Relaxed surfaces of CsZr9N6O6 (P-62m)

Miller indices refer to the conventional cell with roughly a = 5.6 Å, c = 12.5 Å. A slab's termination, or an adsorbate's site, needn't be the most stable one. Unless it was free, the lattice is the bulk crystal's, which may come from another functional.

A (0001) slab (2 Cs, 12 N, 12 O and 18 Zr atoms), relaxed in r2SCAN:
44
Lattice="5.579 0 0 0 9.6631 0 0 0 29.0321" pbc="T T F"
Cs 0.013 0 8.477
O 1.839 0 10.755
O 4.662 1.576 10.753
O 1.856 3.202 10.782
O 4.649 4.832 10.776
O 1.856 6.461 10.782
O 4.662 8.087 10.753
Zr 3.723 3.214 11.79
Zr 0.938 4.832 11.779
Zr 3.723 6.449 11.79
Zr 3.7 0 11.877
Zr 0.931 1.613 11.876
Zr 0.931 8.051 11.876
N 5.575 0 13.108
N 2.797 1.626 13.094
N 5.571 3.235 13.072
N 2.79 4.832 13.053
N 5.571 6.428 13.072
N 2.797 8.037 13.094
Zr 1.859 0 14.536
Zr 4.648 1.609 14.525
Zr 1.859 3.222 14.507
Zr 4.648 4.832 14.496
Zr 1.859 6.441 14.507
Zr 4.648 8.054 14.525
N 0.008 3.206 15.938
N 2.786 4.832 15.924
N 0.008 6.457 15.938
N 0 0 15.979
N 2.782 1.596 15.96
N 2.782 8.067 15.96
Zr 0.934 1.617 17.242
Zr 3.721 3.219 17.156
Zr 0.911 4.832 17.155
Zr 3.721 6.444 17.156
Zr 0.934 8.046 17.242
Zr 3.728 0 17.253
O 4.646 1.629 18.25
O 4.646 8.034 18.25
O 1.86 0 18.256
O 1.872 3.255 18.279
O 4.629 4.832 18.277
O 1.872 6.408 18.279
Cs 2.802 4.832 20.555

A (11-20) slab (4 Cs, 24 N, 24 O and 36 Zr atoms), relaxed in r2SCAN with the first 44 atoms held:
88
Lattice="9.6631 0 0 0 12.6521 0 0 0 28.4697" pbc="T T F"
N 0 1.434 11.911
N 3.221 1.431 11.911
N 6.442 1.431 11.911
Cs 0 6.326 11.911
N 0 11.218 11.911
N 3.221 11.221 11.911
N 6.442 11.221 11.911
Zr 1.616 2.683 12.844
Zr 4.832 2.683 12.835
Zr 8.047 2.683 12.844
Zr 1.616 9.969 12.844
Zr 4.832 9.969 12.835
Zr 8.047 9.969 12.844
Zr 0 0 13.769
Zr 3.223 0 13.772
Zr 6.44 0 13.772
O 0 3.755 13.757
O 3.233 3.755 13.778
O 6.43 3.755 13.778
O 0 8.897 13.757
O 3.233 8.897 13.778
O 6.43 8.897 13.778
N 1.611 1.431 14.701
N 4.832 1.434 14.701
N 8.053 1.431 14.701
Cs 4.832 6.326 14.701
N 1.611 11.221 14.701
N 4.832 11.218 14.701
N 8.053 11.221 14.701
Zr 0 2.683 15.624
Zr 3.216 2.683 15.634
Zr 6.447 2.683 15.634
Zr 0 9.969 15.624
Zr 3.216 9.969 15.634
Zr 6.447 9.969 15.634
O 4.832 3.755 16.547
O 4.832 8.897 16.547
Zr 1.609 0 16.561
Zr 4.832 0 16.558
Zr 8.054 0 16.561
O 1.599 3.755 16.567
O 8.064 3.755 16.567
O 1.599 8.897 16.567
O 8.064 8.897 16.567
Zr 0 0 8.379
Zr 3.223 0 8.385
Zr 6.44 0 8.385
N 1.615 1.426 9.092
N 4.832 1.43 9.1
N 8.048 1.426 9.092
N 1.615 11.226 9.092
N 4.832 11.222 9.1
N 8.048 11.226 9.092
Zr 0 2.526 10.072
Zr 3.22 2.55 10.082
Zr 6.443 2.55 10.082
Zr 0 10.127 10.072
Zr 3.22 10.102 10.082
Zr 6.443 10.102 10.082
O 4.832 3.67 10.948
O 4.832 8.982 10.948
Zr 1.612 0 11.027
Zr 4.832 0 11.029
Zr 8.051 0 11.027
O 1.593 3.703 10.95
O 8.07 3.703 10.95
O 1.593 8.949 10.95
O 8.07 8.949 10.95
N 0 1.46 17.454
N 3.22 1.456 17.45
N 6.443 1.456 17.45
N 0 11.192 17.454
N 3.22 11.196 17.45
N 6.443 11.196 17.45
Cs 0 6.326 17.619
Zr 4.832 2.73 18.348
Zr 4.832 9.922 18.348
Zr 1.617 2.755 18.371
Zr 8.046 2.755 18.371
Zr 1.617 9.897 18.371
Zr 8.046 9.897 18.371
O 0 3.596 19.245
O 0 9.056 19.245
O 3.24 3.555 19.304
O 6.423 3.555 19.304
O 3.24 9.097 19.304
O 6.423 9.097 19.304
Cs 4.832 6.326 19.986

A (11-21) slab (4 Cs, 24 N, 24 O and 36 Zr atoms), relaxed in r2SCAN with the first 35 atoms held:
88
Lattice="9.6631 0 0 4.8315 12.956 0 0 0 28.0934" pbc="T T F"
N 3.221 0.196 12.132
N 6.442 0.196 12.132
N 9.663 0.199 12.133
Zr 9.663 8.936 12.148
Zr 6.447 8.934 12.157
Zr 12.879 8.934 12.157
O 4.832 7.69 12.818
O 8.064 7.686 12.838
O 11.262 7.686 12.838
Cs 9.663 4.976 13.186
Zr 1.616 1.218 13.313
Zr 4.832 1.22 13.304
Zr 8.047 1.218 13.313
Zr 4.832 11.355 13.638
Zr 8.054 11.354 13.641
Zr 11.272 11.354 13.641
N 6.442 9.757 14.24
N 9.663 9.754 14.239
N 12.884 9.757 14.24
O 9.663 2.069 14.435
O 3.233 2.064 14.455
O 6.43 2.064 14.455
Zr 4.832 8.335 14.872
Zr 8.047 8.333 14.881
Zr 11.279 8.333 14.881
N 6.442 12.552 14.856
N 9.663 12.555 14.857
N 12.884 12.552 14.856
O 9.663 7.089 15.542
O 3.233 7.085 15.562
O 6.43 7.085 15.562
Cs 4.832 4.376 15.91
Zr 3.216 0.617 16.037
Zr 6.447 0.617 16.037
Zr 9.663 0.619 16.028
Zr 4.832 12.513 8.375
Zr 8.055 12.507 8.374
Zr 11.271 12.507 8.374
N 6.446 10.962 8.766
N 9.663 10.954 8.77
N 12.88 10.962 8.766
N 1.612 0.792 9.377
N 4.832 0.79 9.38
N 8.051 0.792 9.377
Zr 4.832 9.682 9.485
Zr 8.052 9.653 9.486
Zr 11.274 9.653 9.486
O 3.245 8.328 10.093
O 6.418 8.328 10.093
O 9.663 8.366 10.091
Zr 3.217 1.671 10.566
Zr 6.446 1.671 10.566
Zr 9.663 1.67 10.571
Cs 4.832 5.648 10.696
Zr 6.446 11.944 10.961
Zr 9.663 11.941 10.962
Zr 12.881 11.944 10.961
N 4.832 10.359 11.516
N 8.052 10.358 11.509
N 11.275 10.358 11.509
O 1.594 2.63 11.684
O 4.832 2.636 11.669
O 8.069 2.63 11.684
Zr 6.441 10.733 16.396
Zr 9.663 10.742 16.386
Zr 12.885 10.733 16.396
N 4.832 9.125 16.936
N 8.053 9.133 16.925
N 11.273 9.133 16.925
O 4.832 1.456 17.242
O 1.609 1.459 17.252
O 8.054 1.459 17.252
Zr 3.215 7.655 17.544
Zr 6.448 7.655 17.544
Zr 9.663 7.683 17.523
N 4.832 11.967 17.548
N 8.06 11.976 17.507
N 11.266 11.976 17.507
O 4.832 6.637 18.188
O 8.073 6.701 18.307
O 11.254 6.701 18.307
Zr 1.609 0.074 18.756
Zr 4.832 0.079 18.77
Zr 8.054 0.074 18.756
Cs 9.663 3.918 18.915
O 9.663 0.724 19.764
O 3.216 0.441 19.876
O 6.447 0.441 19.876

A (11-22) slab (5 Cs, 30 N, 30 O and 45 Zr atoms), relaxed in r2SCAN with the first 44 atoms held:
110
Lattice="9.6631 0 0 0 13.8275 0 0 0 30.665" pbc="T T F"
Zr 0 10.827 13.295
Zr 3.223 10.826 13.297
Zr 6.44 10.826 13.297
Zr 1.616 13.655 13.531
Zr 4.832 13.659 13.523
Zr 8.047 13.655 13.531
N 1.611 9.142 13.57
N 4.832 9.139 13.569
N 8.053 9.142 13.57
Zr 0 7.624 13.91
Zr 3.216 7.62 13.918
Zr 6.447 7.62 13.918
Cs 0 3.537 14.147
O 1.599 6.262 14.34
O 4.832 6.27 14.321
O 8.064 6.262 14.34
N 1.611 11.761 14.725
N 4.832 11.763 14.726
N 8.053 11.761 14.725
O 0 0.44 14.799
O 3.233 0.432 14.818
O 6.43 0.432 14.818
Zr 1.609 9.7 15.85
Zr 4.832 9.702 15.847
Zr 8.054 9.7 15.85
N 0 8.013 16.121
N 3.221 8.016 16.122
N 6.442 8.016 16.122
Zr 0 12.533 16.075
Zr 3.216 12.53 16.083
Zr 6.447 12.53 16.083
Zr 1.616 6.494 16.471
Zr 4.832 6.498 16.462
Zr 8.047 6.494 16.471
Cs 4.832 2.412 16.7
O 0 5.145 16.874
O 3.233 5.136 16.892
O 6.43 5.136 16.892
N 0 10.638 17.278
N 3.221 10.635 17.277
N 6.442 10.635 17.277
O 1.599 13.134 17.37
O 4.832 13.142 17.352
O 8.064 13.134 17.37
N 1.615 11.407 8.434
N 4.832 11.398 8.443
N 8.048 11.407 8.434
Zr 0 13.001 8.368
Zr 3.222 12.991 8.371
Zr 6.441 12.991 8.371
Zr 0 10.022 8.903
Zr 3.218 9.99 8.895
Zr 6.445 9.99 8.895
Cs 0 5.856 9.079
O 1.587 8.549 9.209
O 8.076 8.549 9.209
O 4.832 8.586 9.211
N 1.609 0.152 9.619
N 4.832 0.157 9.617
N 8.054 0.152 9.619
Zr 1.609 11.925 10.802
Zr 4.832 11.92 10.8
Zr 8.054 11.925 10.802
Zr 0 0.887 10.906
Zr 3.209 0.85 10.923
Zr 6.454 0.85 10.923
N 0 10.247 11.034
N 3.227 10.246 11.023
N 6.436 10.246 11.023
Zr 1.618 8.715 11.335
Zr 4.832 8.695 11.311
Zr 8.045 8.715 11.335
Cs 4.832 4.621 11.847
O 0 7.364 11.766
O 3.234 7.353 11.797
O 6.429 7.353 11.797
O 1.603 1.511 12.245
O 4.832 1.537 12.207
O 8.06 1.511 12.245
N 0 12.901 12.165
N 3.221 12.894 12.161
N 6.442 12.894 12.161
Zr 0 8.535 18.423
Zr 3.225 8.53 18.42
Zr 6.438 8.53 18.42
N 1.606 6.866 18.626
N 4.832 6.861 18.636
N 8.058 6.866 18.626
Zr 1.617 11.363 18.629
Zr 8.046 11.363 18.629
Zr 4.832 11.398 18.651
Zr 0 5.323 18.932
Zr 3.215 5.297 18.948
Zr 6.448 5.297 18.948
O 4.832 4.177 19.376
Cs 0 1.369 19.488
O 1.592 4.209 19.495
O 8.071 4.209 19.495
N 4.832 9.524 19.735
N 1.603 9.517 19.759
N 8.06 9.517 19.759
O 3.217 11.908 19.978
O 6.446 11.908 19.978
O 0 11.955 19.969
Zr 0 10.322 21.212
Zr 3.217 10.289 21.217
Zr 6.446 10.289 21.217
O 4.832 10.382 22.361
O 1.607 10.455 22.36
O 8.056 10.455 22.36

A (11-23) slab (5 Cs, 30 N, 30 O and 45 Zr atoms), relaxed in r2SCAN with the first 60 atoms held:
110
Lattice="9.6631 0 0 4.8315 15.1693 0 0 0 30.4782" pbc="T T F"
N 6.442 11.746 12.469
N 9.663 11.749 12.471
N 12.884 11.746 12.469
Cs 9.663 2.199 12.843
O 4.832 14.205 12.965
O 8.064 14.194 12.982
O 11.262 14.194 12.982
N 4.832 7.818 13.215
N 8.053 7.82 13.217
N 11.274 7.82 13.217
Zr 3.223 9.526 13.232
Zr 6.44 9.526 13.232
Zr 9.663 9.528 13.229
Zr 3.216 6.261 13.305
Zr 6.447 6.261 13.305
Zr 9.663 6.266 13.297
O 1.599 4.852 13.491
O 4.832 4.863 13.474
O 8.064 4.852 13.491
Zr 4.832 12.281 13.93
Zr 8.047 12.276 13.938
Zr 11.279 12.276 13.938
N 4.832 10.21 14.798
N 8.053 10.207 14.796
N 11.274 10.207 14.796
Cs 4.832 0.66 15.17
O 6.43 12.655 15.308
O 9.663 12.666 15.291
O 12.896 12.655 15.308
N 3.221 6.281 15.544
N 6.442 6.281 15.544
N 9.663 6.279 15.542
Zr 1.616 4.722 15.631
Zr 4.832 4.728 15.623
Zr 8.047 4.722 15.631
Zr 4.832 7.989 15.556
Zr 8.054 7.987 15.558
Zr 11.272 7.987 15.558
O 3.233 3.313 15.818
O 6.43 3.313 15.818
O 9.663 3.324 15.801
Zr 6.447 10.737 16.265
Zr 9.663 10.742 16.257
Zr 12.879 10.737 16.265
N 3.221 8.668 17.123
N 6.442 8.668 17.123
N 9.663 8.671 17.124
Cs 4.832 14.29 17.496
O 4.832 11.128 17.618
O 8.064 11.116 17.635
O 11.262 11.116 17.635
N 1.611 4.742 17.87
N 4.832 4.74 17.869
N 8.053 4.742 17.87
Zr 3.223 6.448 17.885
Zr 6.44 6.448 17.885
Zr 9.663 6.45 17.883
Zr 3.216 3.184 17.958
Zr 6.447 3.184 17.958
Zr 9.663 3.189 17.95
Cs 9.663 5.475 8.274
N 4.832 10.926 8.55
N 8.047 10.938 8.545
N 11.279 10.938 8.545
O 4.832 8.017 8.824
O 8.078 7.978 8.816
O 11.248 7.978 8.816
Zr 3.219 9.464 8.758
Zr 6.444 9.464 8.758
Zr 9.663 9.497 8.771
Zr 6.439 12.51 8.758
Zr 9.663 12.52 8.759
Zr 12.887 12.51 8.758
N 4.832 13.263 10.167
N 8.052 13.263 10.164
N 11.274 13.263 10.164
Cs 4.832 3.684 10.713
Zr 4.832 7.768 10.917
N 3.227 9.344 10.897
N 6.436 9.344 10.897
N 9.663 9.343 10.905
Zr 8.043 7.788 10.951
Zr 11.283 7.788 10.951
Zr 4.832 11.034 10.962
Zr 8.052 11.039 10.965
Zr 11.274 11.039 10.965
O 9.663 6.37 11.126
O 3.234 6.353 11.161
O 6.429 6.353 11.161
Zr 6.453 13.749 11.564
Zr 12.873 13.749 11.564
Zr 9.663 13.773 11.559
O 4.832 2.014 18.223
O 1.596 2.015 18.314
O 8.067 2.015 18.314
Zr 4.832 9.206 18.611
Zr 8.053 9.227 18.619
Zr 11.273 9.227 18.619
N 4.832 7.185 19.357
N 8.054 7.188 19.356
N 11.272 7.188 19.356
O 3.223 9.479 20.005
O 6.44 9.479 20.005
O 9.663 9.477 20.008
Zr 3.219 7.67 20.948
Zr 6.444 7.67 20.948
Zr 9.663 7.667 20.946
O 4.832 7.57 22.09
O 8.052 7.568 22.092
O 11.274 7.568 22.092
